Relaxed structures: amorphous Ta50Ti30Pb20 oxide

A learned potential made each cell by melting and quenching, and DFT then relaxed it at 0 K.

A cell of the glass, with its volume free (O67Pb7Ta16Ti10), relaxed in r2SCAN+rVV10:
100
Lattice="11.1857 0 0 0 11.1857 0 0 0 11.1857" pbc="T T T"
O 2.728 7.795 0.225
O 1.716 2.806 0.395
O 8.331 1.566 0.507
O 3.68 10.291 0.529
O 0.012 7.626 0.617
O 6.081 0.013 0.882
O 4.155 1.665 0.911
O 5.768 8.366 0.891
O 6.188 5.898 1.01
Ti 7.839 10.974 1.14
Pb 1.325 9.916 1.314
Ti 1.684 6.501 1.35
Ta 7.383 7.298 1.461
Pb 10.051 2.45 1.722
Ti 3.559 3.467 1.784
O 2.937 5.363 1.935
O 0.324 5.347 1.982
O 7.976 9.196 1.957
O 8.861 6.268 2.249
Ti 4.282 0.216 2.304
O 9.847 0.257 2.387
O 1.943 7.934 2.631
O 2.648 0.071 2.724
O 4.95 3.893 2.659
O 7.319 0.175 3.05
O 8.258 2.847 3.333
O 2.336 3.001 3.317
Ta 10.249 5.672 3.329
O 6.693 7.545 3.34
O 5.03 1.481 3.53
O 5.087 9.953 3.526
Ti 6.925 9.353 3.598
Pb 4.692 6.013 3.682
O 0.256 9.671 3.868
O 10.69 3.736 3.976
Ta 6.811 1.652 4.086
Ta 10.212 11.037 4.211
O 11.059 7.022 4.268
Ta 1.596 8.322 4.483
O 8.608 9.795 4.537
O 0.256 1.244 4.582
Ta 1.25 2.915 4.772
O 8.897 5.29 4.752
O 2.815 9.676 4.898
O 2.607 6.8 5.069
O 8.788 1.232 5.17
Ta 8.962 3.476 5.206
O 7.004 3.193 5.41
O 6.508 9.264 5.508
Ta 4.63 10.013 5.545
O 6.412 0.501 5.637
O 1.569 4.539 5.655
O 5.719 5.721 6.063
O 2.206 2.029 6.263
O 10.079 10.445 6.257
Ta 7.989 10.671 6.285
Pb 9.702 7.659 6.42
O 0.862 8.069 6.376
O 10.409 3.182 6.492
Ti 1.541 6.133 6.548
O 4.331 8.563 6.613
O 4.107 0.135 6.783
O 5.049 2.844 6.936
Ta 6.327 4.293 7.003
O 8.314 4.424 7.11
O 10.919 5.771 7.207
Ta 3.588 1.856 7.522
Pb 10.785 1.053 7.682
O 7.701 9.416 7.664
Pb 5.947 7.631 7.769
O 8.549 0.491 7.941
O 2.572 6.023 8
Pb 1.569 9.698 7.999
Ta 10.101 4.28 8.232
O 3.102 3.288 8.667
O 6.005 4.845 8.753
O 9.523 8.278 8.806
O 0.499 3.578 9.009
O 3.263 8.637 9.093
Ti 8.991 10.114 9.074
O 3.399 0.815 9.223
O 9.058 2.92 9.16
O 0.762 7.776 9.244
O 10.724 10.56 9.306
Ti 2.383 7.088 9.536
O 6.07 1.605 9.674
O 9.923 5.5 9.719
O 5.353 10.008 9.781
O 4.787 6.807 10.069
Ti 7.636 2.455 10.246
Ta 2.067 3.838 10.161
Ta 10.181 7.266 10.28
Ta 4.772 0.538 10.538
Ti 5.521 5.107 10.642
O 1.668 5.631 10.681
O 8.301 10.251 10.704
Ta 4.451 8.666 10.833
O 7.009 3.915 10.921
O 3.991 4.173 11.037
O 8.436 7.42 11.059

A cell of the glass, with its volume free (O66Pb6Ta16Ti10), relaxed in r2SCAN+rVV10:
98
Lattice="11.0065 0 0 0 11.0065 0 0 0 11.0065" pbc="T T T"
O 1.052 3.23 0.072
Ta 3.708 6.579 0.182
Ta 7.254 2.624 0.301
O 5.377 2.288 0.403
Pb 9.434 5.062 0.358
O 2.235 10.072 0.647
Ta 0.185 10.472 0.579
O 9.353 10.003 0.68
O 3.004 1.775 1.225
O 9.076 7.318 1.171
O 7.86 1.102 1.359
O 2.438 7.42 1.367
O 4.885 5.788 1.458
O 0.486 0.941 1.75
Ti 1.152 2.775 1.828
O 7.849 3.709 1.803
O 10.405 3.205 2.141
O 4.647 8.755 2.061
Ti 2.898 9.125 2.228
O 0.183 9.165 2.199
Ta 9.192 8.786 2.282
O 5.59 0.437 2.411
O 7.311 9.351 2.356
O 1.688 4.449 2.734
Ta 4.083 1.33 2.974
Ta 7.538 0.367 3.066
O 4.461 3.383 3.125
Pb 0.901 6.783 3.122
O 3.007 10.776 3.09
Ti 5.259 5.338 3.213
Ti 9.067 3.363 3.316
O 9.242 10.614 3.439
Ti 5.812 8.805 3.474
O 2.189 2.164 3.573
O 6.342 7.061 3.614
O 9.338 5.09 3.778
O 9.119 7.799 3.948
O 2.484 8.286 3.872
O 7.784 2.013 3.956
O 3.681 5.718 3.958
Pb 0.526 0.26 4.06
Ta 2.855 3.907 4.206
O 6.75 4.76 4.261
Ti 8.026 6.206 4.415
O 6.587 10.326 4.568
O 10.3 2.508 4.706
O 4.702 1.24 4.789
O 4.627 9.006 4.961
O 4.258 3.921 5.682
O 1.841 3.539 5.815
O 0.869 8.349 5.754
Ti 5.148 10.731 5.793
Ta 2.704 8.703 5.854
O 2.985 10.63 5.93
Pb 6.557 2.994 5.959
O 8.46 6.441 6.101
Pb 9.728 8.835 6.144
Ti 10.975 2.819 6.334
O 0.627 0.89 6.489
O 10.486 4.553 6.598
O 6.369 0.611 6.943
O 3.561 7.57 7.068
O 3.677 1.629 7.301
Ta 3.407 3.572 7.351
Ta 2.129 0.56 7.533
O 5.019 9.707 7.529
O 9.618 2.157 7.574
O 7.79 4.443 7.578
O 6.16 6.791 7.582
Ta 9.4 5.64 7.724
O 10.049 7.403 7.842
O 1.986 9.641 7.886
O 5.21 4.013 8
O 1.386 2.676 8.137
O 2.479 5.056 8.062
Ti 4.994 7.889 8.333
O 8.418 10.588 8.528
Ta 6.386 10.717 8.676
Ta 6.461 5.22 8.803
Ta 9.175 1.311 9.14
O 10.758 4.973 9.166
O 6.453 8.912 9.326
Ta 1.417 4.155 9.441
O 8.28 6.074 9.365
O 2.376 0.463 9.521
O 3.386 3.094 9.534
O 7.2 1.378 9.612
O 4.927 0.223 9.821
O 5.089 6.374 9.753
Pb 8.84 8.398 9.786
Ti 2.218 9.475 9.763
O 3.53 8.201 9.944
O 10.67 0.598 10.032
O 0.522 9.064 10.168
O 9.018 2.806 10.377
O 6.753 4.285 10.423
Ta 3.822 1.609 10.534
O 2.462 5.379 10.638

A cell of the glass, with its volume free (O65Pb7Ta16Ti9), relaxed in r2SCAN+rVV10:
97
Lattice="11.1576 0 0 0 11.1576 0 0 0 11.1576" pbc="T T T"
O 7.1 0.384 0.088
O 10.94 8.983 0.061
O 9.69 1.57 0.325
O 4.991 2.486 0.323
O 2.634 1.978 0.716
O 7.564 5.402 0.738
Pb 1.361 0.059 0.798
O 3.161 4.577 0.993
O 10.129 6.798 1.133
O 5.13 9.049 1.109
O 2.314 9.09 1.209
Ta 9.366 8.577 1.319
O 7.384 2.726 1.41
Pb 5.477 6.689 1.737
O 9.279 10.597 1.664
O 9.831 4.146 1.826
Ti 9.261 2.462 1.869
Ta 3.823 2.945 1.912
O 7.964 7.625 2.208
Ta 8.803 5.723 2.288
Pb 1.158 7.366 2.258
O 5.264 1.777 2.735
O 5.047 4.275 2.706
O 10.516 1.531 2.924
O 10.579 8.853 2.859
Pb 5.675 10.392 2.968
Ti 10.403 10.742 3.227
Ta 6.528 3.146 3.345
O 7.448 4.91 3.335
O 2.724 2.387 3.437
O 1.141 10.862 3.356
O 8.358 2.372 3.738
O 9.882 6.164 3.814
O 5.231 7.943 3.796
O 3.746 10.863 3.962
Ta 2.331 0.803 4.381
O 9.536 11.108 4.717
Ta 10.015 2.045 4.937
O 10.503 3.863 5.04
O 1.206 6.377 4.97
O 5.998 2.951 5.118
O 0.61 1.528 5.205
Ta 10.701 5.763 5.476
Ta 5.719 7.552 5.515
O 7.366 6.692 5.626
O 2.651 0.825 6.318
O 9.861 7.359 6.279
O 4.478 6.473 6.422
O 6.063 9.139 6.361
O 5.8 0.642 6.663
O 9.446 1.799 6.786
Ti 5.802 2.435 6.877
Pb 2.205 7.31 6.955
O 9.38 5.03 7.105
O 3.543 9.523 7.147
O 4.383 3.639 7.243
Pb 8.829 10.479 7.168
Ta 8.371 6.646 7.299
O 7.293 3.204 7.436
O 0.677 5.367 7.358
Pb 1.852 3.09 7.62
O 0.608 9.996 7.552
Ti 5.307 10.341 7.712
Ta 2.324 10.823 7.811
Ti 4.776 5.247 8.005
O 6.643 5.905 8.042
Ti 8.852 2.767 8.302
O 8.06 8.24 8.329
O 4.062 0.31 8.605
O 3.183 5.835 8.553
O 6.928 10.451 8.627
O 11.034 7.446 8.805
O 10.457 3.523 9.002
Ta 10.825 5.392 8.973
O 1.885 1.119 9.116
O 5.531 2.046 9.241
O 8.306 1.369 9.326
O 8.933 5.988 9.344
O 9.933 10.52 9.343
O 5.024 9.093 9.425
Ta 0.181 9.159 9.384
O 2.067 9.475 9.585
O 3.01 3.407 9.654
Ti 6.923 8.898 9.702
O 7.789 3.656 9.934
O 5.243 4.959 9.889
Ta 3.698 1.631 10.085
Ta 7.105 5.528 10.068
O 1.064 5.391 10.237
Ti 2.946 5.268 10.474
O 6.552 7.286 10.514
Ta 6.792 2.176 10.694
Ti 8.882 0.07 10.809
O 3.446 7.067 10.951
Ta 3.72 9.021 11.045
O 8.26 9.275 10.988
O 3.638 11.037 11.052

A cell of the glass, with its volume free (O66Pb6Ta16Ti10), relaxed in r2SCAN+rVV10:
98
Lattice="10.9814 0 0 0 10.9814 0 0 0 10.9814" pbc="T T T"
O 6.467 10.445 0.087
Ti 2.266 10.915 0.121
O 10.023 8.815 0.169
Ta 2.567 3.214 0.338
Ta 7.84 8.973 0.534
O 1.174 1.774 0.729
O 8.055 7.087 0.738
Ta 10.055 1.937 0.776
O 5.37 1.948 0.935
O 1.773 9.289 0.912
O 1.325 4.481 1.122
O 10.346 6.036 1.102
Ta 5.058 0.2 1.195
O 8.209 2.216 1.176
Ta 0.536 7.95 1.234
Ta 6.396 6.394 1.478
O 6.144 8.366 1.55
O 3.159 0.376 1.747
O 7.22 4.644 1.716
O 8.382 9.977 1.929
O 3.386 3.268 2.062
O 10.415 0.75 2.353
O 10.082 3.537 2.405
O 4.82 5.631 2.446
O 1.445 6.751 2.489
Ti 0.283 5.278 2.687
Ta 8.22 3.33 2.845
O 10.719 8.938 2.758
O 5.727 10.711 2.879
Pb 1.685 1.512 3.308
Ti 9.682 10.309 3.279
Ta 4.573 4.018 3.449
O 6.079 2.964 3.507
O 4.533 8.229 3.525
O 10.119 6.442 3.625
Ti 6.1 8.971 3.556
O 7.244 7.195 3.651
O 8.173 1.801 3.933
O 8.297 4.674 4.211
O 0.876 4.494 4.308
O 8.025 9.846 4.359
Pb 3.144 6.947 4.568
O 3.409 3.09 4.653
Ta 8.642 6.489 4.712
O 4.979 5.129 5.033
O 2.771 0.252 5.062
O 10.284 10.548 5.084
Ti 6.682 1.84 5.158
O 5.757 9.461 5.359
O 5.04 1.114 5.72
O 3.107 8.725 5.995
Ti 3.12 1.975 6.111
O 8.929 8.037 6.087
Ta 4.266 10.224 6.087
O 1.368 2.446 6.174
O 6.759 3.296 6.199
Ta 0.565 4.371 6.182
Ta 8.606 10.071 6.155
O 7.861 0.921 6.272
O 10.399 5.942 6.282
Ti 6.079 5.204 6.489
O 7.893 5.744 6.462
Pb 1.107 9.867 6.467
O 10.195 3.358 7.05
O 5.575 6.938 6.994
O 2.087 4.862 7.169
O 2.786 0.449 7.463
O 7.316 9.725 7.513
O 9.869 10.742 7.715
Pb 8.242 2.551 7.827
O 3.779 2.697 7.761
Ta 9.206 6.753 7.778
O 4.795 10.256 7.923
O 5.493 4.722 8.183
O 10.235 8.225 8.419
Pb 0.668 1.909 8.52
Ti 3.42 4.589 8.618
Ti 4.083 1.003 8.765
O 7.623 6.745 8.783
Ta 5.593 6.805 8.902
O 5.917 1.128 9.047
O 10.121 5.563 8.952
O 3.69 6.32 8.951
Ti 6.396 10.191 9.027
Ta 10.179 9.881 9.447
O 5.705 8.524 9.569
O 1.015 10.444 9.646
O 1.725 4.175 9.674
O 8.216 9.66 9.72
O 2.791 1.66 10.005
O 4.081 3.887 10.328
O 9.819 0.7 10.374
Ta 0.211 5.291 10.511
O 3.957 10.61 10.456
Pb 6.442 3.391 10.59
O 10.269 3.45 10.605
O 1.111 6.957 10.553
O 5.773 5.992 10.756

A cell of the glass, with its volume free (O66Pb6Ta16Ti10), relaxed in r2SCAN+rVV10:
98
Lattice="11.0054 0 0 0 11.0054 0 0 0 11.0054" pbc="T T T"
O 8.554 6.609 0.014
O 1.604 2.743 0.057
O 5.699 0.681 0.195
O 2.711 5.172 0.304
O 4.799 6.952 0.377
Ti 1.585 1.197 0.848
O 8.952 3.675 0.803
O 10.847 0.805 1.172
O 3.446 0.748 1.341
O 9.59 9.081 1.259
O 4.032 9.425 1.395
O 6.739 7.923 1.52
Ta 4.772 2.325 1.647
O 6.508 2.944 2.045
Pb 7.641 10.058 2
Ta 4.889 7.723 2.122
O 3.656 3.604 2.233
Ti 2.442 5.366 2.197
O 3.044 7.087 2.312
Pb 0.733 8.361 2.261
O 0.755 5.789 2.376
Ta 8.373 3.24 2.502
O 1.56 1.673 2.709
O 8.691 1.368 2.755
Ti 4.026 10.547 2.976
Ta 10.724 1.374 3.128
O 10.221 3.274 3.173
O 4.825 1.147 3.306
O 5.368 6.355 3.395
O 8.026 4.865 3.5
O 5.266 9.248 3.564
O 10.518 10.516 3.576
O 10.27 7.835 3.919
O 2.742 5.026 4.082
O 2.679 10.233 4.143
Pb 10.413 5.526 4.326
O 7.838 9.365 4.338
Ti 6.629 5.621 4.459
Pb 2.873 2.25 4.872
Ta 9.673 9.381 4.876
O 0.289 1.643 5.029
O 5.965 4.284 5.406
O 2.483 7.614 5.487
Ti 6.233 9.409 5.509
O 7.176 6.96 5.579
O 6.386 0.18 5.773
O 8.438 2.41 5.813
Ta 2.814 5.696 5.776
O 0.522 9.469 5.947
Ta 2.603 9.448 5.967
O 4.494 9.254 6.128
O 9.301 10.974 6.075
O 1.059 5.339 6.263
O 3.51 3.951 6.442
O 9.435 8.322 6.511
O 2.861 0.446 6.56
Ta 10.238 1.6 6.641
O 4.476 6.252 6.73
Ta 7.28 1.437 6.909
O 9.394 5.817 6.864
O 10.789 3.353 7.224
O 7.008 8.917 7.185
Ta 5.252 4.584 7.266
Ta 7.91 6.999 7.425
O 5.91 2.585 7.608
O 6.971 5.319 7.818
Ta 10.911 8.769 7.751
O 0.397 0.728 7.913
Ta 10.849 5.099 7.907
O 1.999 9.465 7.913
O 0.648 7.122 8.034
O 8.84 1.51 8.09
Ta 2.289 0.565 8.376
O 6.701 0.296 8.598
O 2.374 2.42 8.604
O 9.268 7.66 8.718
O 4.314 4.557 8.939
O 1.504 4.969 9.019
Ti 6.589 9.42 9.032
O 4.172 0.621 9.102
O 6.725 7.439 9.095
O 9.61 4.706 9.294
O 10.507 9.653 9.414
Ti 5.761 1.73 9.627
O 7.265 2.71 9.936
Ta 2.796 3.84 9.903
Pb 2.431 7.13 9.922
O 4.997 9.309 9.901
Pb 9.237 0.559 10.15
Ti 8.126 4.315 10.317
O 7.919 9.487 10.266
O 2.154 10.926 10.362
O 4.423 2.78 10.735
Ta 9.664 8.107 10.653
O 6.562 5.073 10.844
Ti 4.083 10.643 10.769
Ti 6.614 6.86 10.883
O 0.388 7.469 10.953

A cell of the glass, with its volume free (O65Pb7Ta16Ti9), relaxed in r2SCAN+rVV10:
97
Lattice="11.1749 0 0 0 11.1749 0 0 0 11.1749" pbc="T T T"
Ti 8.276 1.749 0.235
O 8.608 3.65 0.192
O 2.293 4.185 0.153
O 1.417 1.956 0.461
O 0.458 10.662 0.529
O 7.924 0.031 0.924
Ti 0.951 6.022 0.988
Ta 4.724 8.186 1.026
O 6.451 2.295 1.065
Pb 6.777 4.994 1.087
O 10.77 4.723 1.181
O 2.817 6.953 1.238
O 6.338 9.094 1.347
Ta 11.1 1.088 1.546
O 11.172 7.439 1.724
Ta 2.336 3.129 1.807
O 3.595 1.651 1.983
O 9.484 1.931 1.981
O 5.166 6.606 2.139
Pb 1.635 9.276 2.238
O 4.116 3.977 2.367
O 8.871 8.893 2.37
O 1.839 4.917 2.547
O 8.4 5.904 2.506
Ta 7.501 10.263 2.489
Ta 5.363 2.113 2.574
O 4.089 9.139 2.589
O 0.856 2.411 2.798
O 5.809 0.269 2.935
Ta 3.529 5.877 2.862
Ta 9.614 7.185 2.96
O 11.124 11.07 3.161
O 6.464 3.705 3.348
Pb 9.871 3.802 3.391
O 8.473 0.163 3.745
O 10.947 6.024 3.848
O 2.633 7.168 3.937
O 6.66 9.337 4.085
Ta 4.78 9.724 4.282
O 2.721 10.258 4.381
O 5.01 2.241 4.584
O 4.405 5.467 4.618
Ta 10.052 0.146 4.769
O 9.299 7.577 4.799
Ti 5.621 4.096 4.96
O 10.082 1.879 5.259
O 4.681 8.21 5.305
Ti 10.874 6.434 5.667
Ti 3.102 7.013 5.741
O 4.654 10.928 5.784
O 9.081 10.166 6.021
O 7.018 4.457 6.087
O 1.538 6.135 6.116
Pb 7.471 8.311 6.059
O 0.398 10.621 6.081
Ti 4.394 1.564 6.218
Ta 2.295 10.516 6.192
O 2.616 1.303 6.27
O 10.087 5.016 6.29
O 4.436 3.549 6.547
O 2.425 8.583 6.497
O 10.819 7.931 6.905
O 4.126 6.166 7.3
Pb 10.541 3.065 7.377
O 5.596 1.342 7.62
Ta 10.116 9.606 7.624
Ti 7.369 4.773 7.876
O 6.789 6.465 8.145
O 3.03 10.606 8.064
O 2.126 4.178 8.327
Ta 4.016 4.341 8.251
O 8.643 8.799 8.343
O 10.024 0.214 8.449
Pb 1.304 7.261 8.536
O 5.673 9.084 8.597
O 6.046 3.813 8.69
O 8.957 4.43 8.717
Ta 5.058 7.141 8.848
O 3.433 8.094 9.09
O 0.311 9.471 9.086
O 1.325 1.218 9.197
Ti 5.742 1.846 9.301
Ta 4.194 10 9.36
O 3.832 2.744 9.462
O 4.405 5.538 9.706
Ti 0.066 0.044 9.83
O 7.488 1.663 9.772
O 0.036 3.61 9.753
Ta 1.808 2.941 9.866
O 5.009 0.362 10.1
O 0.293 6.169 10.484
Ta 9.837 4.862 10.565
Pb 8.034 8.499 10.561
O 5.753 7.438 10.679
O 8.687 6.32 10.76
O 10.086 1.196 10.91
O 3.682 9.443 11.155
